Relaxed crystal structures

Pd2SbPo (P-6m2), relaxed in r2SCAN:
{"group": "P-6m2", "cell": {"a": 4.212, "c": 5.775}, "sites": [["Pd", "2g", 0, 0, 0.2377], ["Sb", "1c", "1/3", "2/3", 0], ["Po", "1f", "2/3", "1/3", 0.5]]}

Pd2GaAl (P4/mmm), relaxed in r2SCAN:
{"group": "P4/mmm", "cell": {"a": 3.063, "c": 6.114}, "sites": [["Pd", "2h", 0.5, 0.5, 0.2459], ["Al", "1a", 0, 0, 0], ["Ga", "1b", 0, 0, 0.5]]}

LuPd2In (Fm-3m), relaxed in PBEsol:
{"group": "Fm-3m", "cell": {"a": 6.614}, "sites": [["Pd", "8c", 0.25, 0.25, 0.25], ["Lu", "4a", 0, 0, 0], ["In", "4b", 0.5, 0.5, 0.5]]}

YPd2In (Fm-3m), relaxed in PBEsol:
{"group": "Fm-3m", "cell": {"a": 6.691}, "sites": [["Pd", "8c", 0.25, 0.25, 0.25], ["Y", "4a", 0, 0, 0], ["In", "4b", 0.5, 0.5, 0.5]]}

MgPd2Sn (Fm-3m), relaxed in PBEsol:
{"group": "Fm-3m", "cell": {"a": 6.408}, "sites": [["Pd", "8c", 0.25, 0.25, 0.25], ["Mg", "4a", 0, 0, 0], ["Sn", "4b", 0.5, 0.5, 0.5]]}
